Relaxed structures: amorphous Zn67Ge28Al5 oxide

A learned potential made each cell by melting and quenching, and DFT then relaxed it at 0 K.

A cell of the glass, with its volume free (Al2Ge12O56Zn29), relaxed in r2SCAN+rVV10:
99
Lattice="10.6387 0 0 0 10.6387 0 0 0 10.6387" pbc="T T T"
O 9.719 10.345 0.003
O 4.218 0.588 0.087
Zn 6.813 7.503 0.067
O 9.094 3.282 0.201
O 10.503 6.916 0.192
Zn 9.335 8.505 0.422
O 1.372 1.412 0.627
O 6.055 3.114 0.644
Ge 5.515 4.912 0.56
O 5.184 6.791 0.809
Zn 7.965 0.113 0.938
Ge 1.197 7.784 0.95
Zn 3.943 8.093 1.284
O 2.093 4.301 1.596
O 7.73 8.538 1.569
Zn 0.235 0.234 1.748
O 2.448 6.798 1.682
Ge 4.57 0.371 1.768
O 0.365 8.896 2.014
O 6.225 10.467 1.973
O 3.494 9.693 2.243
Zn 1.987 2.506 2.265
O 5.045 4.647 2.268
O 9.064 0.807 2.405
O 4.096 1.82 2.676
Ge 2.013 5.426 3.006
Al 5.317 3.073 3.065
Ge 6.969 8.941 3.146
O 6.926 2.498 3.181
O 1.454 0.985 3.323
Zn 5.114 6.27 3.326
O 5.386 8.182 3.43
O 0.543 6.271 3.524
Ge 8.032 1.329 3.729
Zn 0.353 8.177 3.862
O 1.69 3.881 4.054
O 3.343 6.001 4.118
O 7.992 7.798 4.169
Zn 3.825 9.118 4.18
O 7.343 10.353 4.293
Zn 0.063 0.921 4.614
Zn 2.929 0.933 4.572
O 4.758 3.42 4.724
O 6.283 5.638 4.736
O 2.084 8.579 4.851
O 10.224 9.616 4.932
O 9.132 1.878 4.985
Zn 0.256 4.925 5.084
O 9.03 5.281 5.069
Zn 3.118 4.229 5.401
Ge 7.781 6.452 5.392
O 4.262 10.547 5.411
Zn 8.508 9.446 5.691
Zn 2.714 7.022 5.777
Ge 5.93 4.228 5.894
O 1.458 0.873 6.04
O 6.992 2.811 6.056
Zn 8.805 3.525 6.19
Zn 1.042 9.472 6.268
O 1.775 5.417 6.354
O 7.942 7.758 6.72
O 7.236 5.234 6.844
Zn 6.634 1.161 6.946
O 10.549 3.826 6.912
O 4.561 4.651 6.992
O 3.498 7.896 7.321
Zn 4.067 9.948 7.255
O 7.826 10.291 7.376
Ge 1.528 1.427 7.699
O 2.379 3.02 7.813
O 0.35 8.609 7.834
O 5.041 1.531 7.916
Ge 1.235 4.53 7.891
Al 6.948 8.576 8.068
Zn 4.288 6.285 8.199
Zn 9.535 7.518 8.177
O 2.507 0.106 8.356
Zn 4.429 3.218 8.437
O 10.584 1.371 8.453
O 5.496 9.432 8.48
O 6.172 6.843 8.597
Zn 1.987 7.918 8.591
Ge 7.319 5.415 8.653
O 9.049 5.778 8.726
Zn 9.148 0.025 8.81
O 7.067 3.626 8.755
O 2.224 5.918 8.81
Zn 5.607 0.464 9.426
O 8.096 8.421 9.434
O 0.739 4.091 9.621
O 7.436 1.108 9.94
O 4.335 4.646 9.86
Zn 0.043 2.299 10.194
Zn 2.367 0.054 10.297
Ge 7.478 2.854 10.3
Zn 9.829 5.088 10.379
O 2.255 8.657 10.444
Zn 2.422 4.907 10.482
O 7.172 5.464 10.601

A cell of the glass, with its volume free (Al2Ge12O56Zn29), relaxed in r2SCAN+rVV10:
99
Lattice="10.7067 0 0 0 10.7067 0 0 0 10.7067" pbc="T T T"
O 8.433 10.028 0.175
O 3.517 9.8 0.277
Zn 8.647 1.303 0.425
O 4.68 3.881 0.396
O 1.856 4.302 0.949
Ge 6.306 3.661 1.026
O 9.522 4.147 1.017
Zn 0.661 0.019 1.07
Zn 5.579 0.688 1.09
O 6.99 2.057 1.052
Zn 2.993 5.864 1.197
O 4.6 6.999 1.197
Ge 7.583 8.817 1.213
Zn 0.421 2.936 1.44
Ge 4.357 8.741 1.365
O 1.885 1.518 1.455
Zn 3.301 2.881 1.515
O 10.003 1.326 1.773
O 7.864 7.147 1.809
O 5.944 9.451 1.783
Zn 9.21 5.748 2.017
Zn 6.15 6.364 2.271
O 4.474 1.295 2.491
O 0.663 9.336 2.497
O 6.389 4.468 2.569
Zn 2.717 0.315 2.776
O 3.411 9.168 2.818
O 8.273 9.561 2.785
O 10.649 6.686 3.025
Zn 8.834 0.803 3.141
O 2.669 6.711 3.076
Ge 1.288 7.843 3.163
O 3.152 3.624 3.497
Zn 5.707 0.867 3.918
O 8.836 5.043 3.854
Zn 7.537 3.685 4.032
Zn 9.919 9.174 4.041
O 7.453 1.796 4.052
O 5.782 7.138 4.078
Zn 4.035 7.945 4.187
Zn 7.287 8.453 4.247
Zn 2.338 5.192 4.258
O 2.063 1.114 4.482
Ge 3.167 2.442 4.789
Ge 9.897 6.123 4.765
O 9.629 0.174 4.899
O 8.978 7.69 4.918
O 1.045 8.217 4.891
O 0.657 5.057 5.031
O 6.357 10.034 5.003
O 4.767 1.94 5.306
Zn 5.436 5.721 5.289
Zn 7.86 0.464 5.609
Zn 0.505 0.895 5.72
O 6.686 4.407 5.714
O 3.615 5.495 5.808
O 3.583 8.585 5.877
Al 1.911 8.721 6.34
O 2.57 3.044 6.392
Zn 5.12 9.508 6.472
Zn 5.942 2.845 6.575
O 9.646 5.762 6.607
Zn 0.335 4.14 6.718
O 10.352 2.321 6.906
O 1.32 10.275 6.871
Zn 7.875 5.208 7.003
O 7.387 1.661 7.099
Ge 3.262 4.685 7.351
O 4.74 0.324 7.644
O 6.683 9.063 7.642
Zn 3.559 1.865 7.655
O 1.474 7.579 7.705
O 4.657 3.648 7.938
Ge 8.982 2.079 8.006
O 1.658 4.659 8.117
Zn 10.349 6.834 8.081
O 6.755 6.258 8.195
O 8.298 3.777 8.26
Zn 6.77 0.199 8.356
O 8.927 0.283 8.392
O 3.901 6.03 8.507
O 3.718 8.819 8.614
Zn 1.318 0.027 8.666
Ge 7.226 7.845 8.764
O 9.032 8.135 8.784
Ge 2.79 7.37 8.923
O 2.838 1.013 9.248
Zn 5.528 5.01 9.253
Ge 4.11 10.435 9.341
O 10.067 5.478 9.499
Al 9.446 9.71 9.472
O 9.527 2.421 9.774
O 5.693 0.266 9.967
Ge 8.941 4.196 9.991
Zn 1.181 5.026 10.007
O 0.35 9.955 10.039
O 2.041 6.875 10.414
O 6.697 8.109 10.396
O 7.175 4.593 10.458

A cell of the glass, with its volume free (Al2Ge12O55Zn28), relaxed in r2SCAN+rVV10:
97
Lattice="10.5541 0 0 0 10.5541 0 0 0 10.5541" pbc="T T T"
Zn 6.565 0.179 0.021
O 6.023 4.364 0.117
O 8.387 2.829 0.22
O 7.7 6.977 0.825
O 5.262 9.482 0.843
Zn 9.651 10.035 0.759
O 2.067 1.545 0.893
Ge 0.979 5.313 1.198
O 2.716 5.26 1.298
Zn 9.508 7.375 1.329
O 7.944 0.322 1.462
O 0.262 3.796 1.717
Zn 6.918 5.079 1.671
Zn 6.381 8.047 1.708
Ge 8.116 2.046 1.776
O 5.217 6.384 1.797
O 0.415 6.55 2.311
O 3.06 8.053 2.303
O 6.726 2.854 2.409
Ge 3.568 6.362 2.396
O 10.135 9.116 2.371
Zn 4.221 9.663 2.434
Ge 2.497 1.64 2.527
O 3.906 2.555 2.948
Zn 1.38 8.851 2.957
O 9.32 2.113 3.096
O 2.593 10.542 3.212
O 7.856 5.246 3.288
Ge 0.025 3.278 3.367
Zn 5.603 1.9 3.637
O 6.957 8.399 3.551
O 1.517 2.479 3.779
Zn 8.817 9.142 3.758
O 5.293 0.02 3.86
O 3.251 5.741 4.024
Zn 0.102 6.652 4.273
Zn 7.167 3.891 4.404
Zn 3.317 3.747 4.455
O 10.546 4.654 4.524
Zn 7.451 6.61 4.555
O 1.342 8.113 4.822
Al 6.006 9.227 4.781
O 9.122 7.535 4.95
O 7.263 1.958 5.036
O 5.294 3.665 5.034
O 9.49 10.429 5.04
Zn 3.634 10.465 5.059
Zn 3.025 7.292 5.297
O 4.466 8.564 5.274
Ge 8.723 1.273 5.745
O 10.105 2.41 5.8
Zn 0.665 9.585 5.966
Ge 9.953 4.118 6.17
O 8.276 4.565 6.17
O 6.369 6.243 6.167
O 6.911 9.198 6.293
O 2.912 3.69 6.401
Zn 4.7 4.911 6.468
O 2.332 10.488 6.462
Zn 5.888 2.48 6.564
O 4.797 0.916 6.653
Zn 8.708 8.407 6.662
O 3.759 6.559 7.016
Zn 5.434 7.85 7.182
O 8.098 1.22 7.388
O 0.503 4.724 7.351
O 10.119 9.436 7.518
Ge 7.341 5.507 7.597
Zn 6.43 -0.001 7.755
Ge 3.461 0.308 7.796
O 6.035 4.02 7.826
O 8.687 6.779 7.819
Ge 2.071 3.48 7.938
O 1.397 7.366 8.208
O 4.663 9.539 8.268
Ge 2.823 6.442 8.52
Zn 9.135 0.194 8.644
O 2.947 1.879 8.573
Zn 10.367 6.336 8.578
O 6.315 6.693 8.704
O 8.22 4.348 8.837
O 0.783 2.731 8.984
O 2.789 4.746 8.965
Zn 0.731 9.041 9.075
O 7.526 9.692 9.223
O 2.385 10.164 9.323
O 6.214 1.695 9.397
Ge 6.845 3.33 9.509
Zn 7.916 7.795 9.53
Al 1.569 1.263 9.794
Zn 9.859 3.649 9.797
O 3.682 7.141 9.879
O 10.496 0.504 9.963
Zn 3.934 9.048 10.029
Zn 5.223 6.01 10.195
O 9.869 8.284 10.195
O 0.115 5.416 10.254

A cell of the glass, with its volume free (Al2Ge12O56Zn29), relaxed in r2SCAN+rVV10:
99
Lattice="10.5985 0 0 0 10.5985 0 0 0 10.5985" pbc="T T T"
O 2.684 0.584 0.081
Zn 9.748 7.105 0.17
Ge 6.907 8.265 0.322
Zn 4.567 0.153 0.504
O 8.595 8.777 0.516
O 3.64 6.582 0.643
O 0.747 8.034 0.684
O 10.224 0.172 0.791
Zn 10.054 2.138 0.948
O 8.12 2.616 1.086
Ge 4.466 5.094 1.116
Zn 1.46 10.115 1.134
O 7.033 6.71 1.212
O 5.728 9.203 1.2
O 3.618 3.534 1.262
O 9.643 6.716 2.24
O 7.521 0.321 2.327
O 2.458 8.781 2.339
Zn 9.116 9.855 2.278
O 10.593 3.151 2.516
Al 0.884 7.784 2.454
O 4.828 0.54 2.559
O 2.298 1.345 2.707
Zn 7.151 2.135 2.703
O 4.873 5.634 2.747
Ge 7.961 6.939 2.739
Zn 3.843 7.369 2.697
Zn 10.377 5.035 2.811
Zn 4.098 2.489 2.902
O 1.455 6.167 2.982
Ge 6.173 9.851 2.964
O 7.595 8.549 3.319
O 10.535 9.042 3.261
Zn 3.263 10.229 3.368
Ge 1.337 2.553 3.497
O 4.941 8.707 3.743
O 5.863 2.95 3.799
O 2.511 3.848 3.82
O 7.841 5.691 3.944
Zn 6.043 4.857 4.139
O 6.478 0.034 4.672
Ge 1.916 5.374 4.662
O 0.13 4.909 4.833
O 2.939 6.947 4.773
O 0.681 1.827 4.956
Zn 0.082 9.595 5.042
O 2.206 9.849 5.012
Zn 5.58 1.626 5.335
Zn 5.626 7.994 5.419
O 3.756 1.85 5.536
O 9.283 0.044 5.712
Zn 10.044 3.055 5.706
O 8.255 3.668 5.74
Zn 8.953 5.533 5.658
O 5.667 6.041 5.651
Ge 2.663 8.323 5.829
Zn 2.138 0.943 5.946
Ge 7.641 10.277 5.971
O 2.477 4.812 6.293
O 0.933 8.104 6.304
O 7.169 8.674 6.534
O 4.151 8.635 6.654
Zn 3.413 3.175 6.842
O 6.819 0.926 7.028
Zn 7.439 2.899 7.228
O 9.665 6.494 7.228
O 5.442 3.662 7.307
Ge 5.644 5.443 7.292
O 10.52 3.285 7.593
O 1.929 1.226 7.824
Zn 8.044 7.511 7.924
O 7.192 5.708 8.039
Ge 0.427 7.653 7.983
Zn 2.609 5.285 8.18
O 4.353 6.202 8.238
Ge 0.45 1.921 8.566
Zn 10.091 4.876 8.574
Zn 4.588 8.073 8.551
Zn 6.177 10.475 8.579
O 10.042 0.545 8.667
O 1.949 8.528 8.689
O 3.116 3.507 8.836
O 9.693 8.512 8.841
O 1.073 6.183 8.882
Zn 2.627 10.345 8.879
O 7.745 3.086 9.087
O 6.589 8.167 9.218
O 4.501 9.872 9.18
Zn 4.961 3.298 9.311
O 7.733 0.212 9.798
Al 9.399 10.043 9.895
Zn 7.456 4.998 9.965
O 0.648 2.723 10.137
O 5.595 1.685 10.227
O 9.248 5.429 10.163
Ge 7.356 1.873 10.278
Zn 2.2 7.303 10.269
O 5.696 4.62 10.545
Zn 2.545 2.569 10.565

A cell of the glass, with its volume free (Al2Ge12O55Zn28), relaxed in r2SCAN+rVV10:
97
Lattice="10.7577 0 0 0 10.7577 0 0 0 10.7577" pbc="T T T"
Zn 5.149 6.761 0.082
Ge 5.621 3.822 0.178
Zn 6.231 9.588 0.237
Zn 0.27 6.293 0.299
Zn 3.764 1.19 0.688
O 1.41 9.941 0.728
O 7.966 2.075 0.854
O 7.044 4.665 0.929
Zn 9.159 3.659 1.138
Zn 10.452 8.938 1.091
Zn 3.084 9.134 1.302
O 4.721 10.322 1.338
O 4.908 2.719 1.352
Ge 0.697 1.065 1.455
O 7.483 9.628 1.899
O 5.242 6.447 2.008
O 0.088 7.24 1.964
O 10.158 10.697 2.039
Zn 8.306 0.645 2.091
O 2.363 1.248 2.069
O 10.666 2.571 2.083
Ge 6.673 5.523 2.464
O 9.385 4.538 2.844
O 7.803 6.893 2.799
O 2.768 8.119 2.996
Zn 1.531 6.576 3.205
Zn 5.095 10.524 3.22
Zn 9.649 6.355 3.256
Ge 7.338 8.561 3.271
Zn 5.494 2.923 3.39
O 1.527 4.684 3.367
Ge 0.07 3.714 3.638
Zn 4.421 7.246 3.557
O 6.415 4.516 3.801
O 8.506 1.346 3.878
Zn 2.652 1.82 3.907
O 5.717 8.71 3.931
Zn 2.241 9.546 4.122
Zn 10.272 0.796 4.195
O 5.975 1.236 4.213
O 3.565 0.093 4.5
O 0.861 2.206 4.487
O 3.878 3.168 4.56
O 8.392 8.874 4.64
O 0.128 6.814 4.673
O 0.598 10.119 4.702
O 3.974 6.216 5.092
Zn 10.273 8.543 5.092
Ge 7.54 1.181 5.356
O 10.175 4.052 5.37
Ge 3.565 4.558 5.566
Zn 4.814 0.593 5.868
Zn 0.342 5.72 6.245
O 9.229 0.831 6.343
O 7.251 2.709 6.253
Zn 7.34 8.914 6.296
O 6.651 10.693 6.329
Zn 0.89 3.011 6.364
O 2.046 4.585 6.449
Zn 0.389 10.683 6.735
Zn 4.89 6.569 6.834
O 0.2 8.79 6.84
Zn 9.064 2.904 6.922
O 4.675 4.544 7.018
O 1.562 1.367 7.256
O 6.404 7.542 7.257
O 4.421 1.663 7.407
Zn 5.83 3.078 7.481
O 10.422 3.832 7.962
O 10.614 6.52 8.007
O 8.567 8.629 8.036
O 3.432 6.775 8.055
Zn 8.705 0.025 8.224
Ge 2.94 1.692 8.325
Ge 10.493 8.352 8.503
Zn 3.199 4.902 8.698
O 8.029 5.726 8.726
Ge 7.458 7.371 8.703
O 8.707 1.979 8.783
Al 9.709 5.232 8.815
O 10.483 10.258 8.885
O 1.607 8.807 9.028
O 2.502 3.182 9.142
Ge 2.672 7.495 9.439
O 6.15 2.806 9.549
O 2.972 0.487 9.622
Zn 0.489 3.095 9.612
O 7.109 0.002 9.73
Al 1.268 10.498 9.795
Ge 7.505 1.68 9.969
O 4.717 5.038 10.106
O 1.945 6.064 10.134
O 6.644 7.823 10.185
O 10.03 7.871 10.203
O 0.609 1.385 10.467
O 10.135 4.617 10.454
O 3.84 8.153 10.579

A cell of the glass, with its volume free (Al2Ge12O56Zn29), relaxed in r2SCAN+rVV10:
99
Lattice="10.8172 0 0 0 10.8172 0 0 0 10.8172" pbc="T T T"
O 0.905 5.574 0.195
Ge 9.42 7.994 0.441
Zn 7.088 6.093 0.453
O 1.937 9.701 0.75
Zn 8.364 0.139 0.763
O 9.242 1.926 0.784
Zn 1.821 7.712 0.798
O 5.673 4.781 1.03
O 8.618 5.006 0.971
Zn 0.284 2.021 1.146
O 7.817 7.846 1.131
O 10.761 7.804 1.52
Zn 8.261 3.329 1.616
O 2.814 6.222 1.689
Zn 4.915 0.479 1.846
O 1.45 3.426 1.793
Ge 1.341 5.192 1.858
O 4.248 2.467 2.012
O 7.112 10.708 2.183
O 0.21 0.398 2.393
Ge 5.404 3.721 2.404
Ge 1.549 10.098 2.406
O 6.832 2.699 2.765
Zn 7.346 8.751 2.82
O 2.945 0.277 2.935
Zn 2.641 2.461 3.012
Zn 4.035 6.53 3.077
O 0.49 5.683 3.302
O 5.64 7.632 3.424
O 1.647 8.643 3.366
Zn 10.49 7.539 3.499
Al 6.921 1.036 3.643
O 5.27 0.209 3.75
O 4.785 4.737 3.665
O 8.882 8.461 3.967
Zn 10.587 1.009 4.158
O 8.614 1.07 4.248
O 1.365 2.208 4.365
Ge 3.663 0.007 4.611
O 2.964 6.819 4.783
Ge 5.37 7.899 5.142
Zn 1.273 5.687 5.159
Ge 2.164 8.406 5.231
O 3.995 9.109 5.188
O 6.657 1.625 5.414
O 1.958 10.308 5.353
O 3.788 1.515 5.548
Zn 4.485 4.962 5.543
O 0.494 7.622 5.5
O 6.581 8.955 5.749
O 2.716 4.231 5.838
Zn 8.534 8.808 5.763
Ge 1.392 3.027 5.909
O 0.081 4.208 5.87
O 10.344 1.101 6.071
Ge 8.538 1.272 6.08
O 5.325 6.537 6.263
Ge 5.265 1.89 6.428
O 5.242 3.591 6.899
O 8.122 10.558 6.898
Zn 1.069 0.258 6.995
O 8.374 2.6 7.232
O 2.225 8.285 7.158
Zn 6.194 9.936 7.342
O 1.677 2.084 7.374
Zn 9.784 4.095 7.378
Zn 0.146 8.231 7.355
O 8.33 5.333 7.617
O 8.974 8.147 7.569
O 5.35 0.788 7.777
Zn 7.003 3.967 7.815
Zn 3.315 3.992 7.853
Zn 5.333 6.757 8.293
O 4.909 8.702 8.269
O 0.128 9.975 8.303
O 1.543 4.647 8.388
Al 8.362 6.797 8.532
Ge 3.195 8.864 8.524
Zn 8.982 10.066 8.627
O 2.752 10.576 8.769
O 4.204 5.38 9.023
Zn 1.042 2.942 9.096
O 10.009 3.47 9.275
O 3.721 2.65 9.394
O 6.869 6.768 9.429
Zn 2.308 5.896 9.542
Zn 6.021 1.236 9.573
Zn 8.562 2.277 9.588
O 6.688 3.098 9.578
O 7.791 0.45 9.679
O 9.594 6.924 9.835
O 2.517 7.813 9.757
Ge 3.182 1.073 9.917
Zn 5.062 4.048 10.134
Zn 0.705 10.233 10.131
O 1.45 1.387 10.39
Zn 9.968 5.01 10.439
O 9.632 9.669 10.675
O 4.6 0.446 10.779
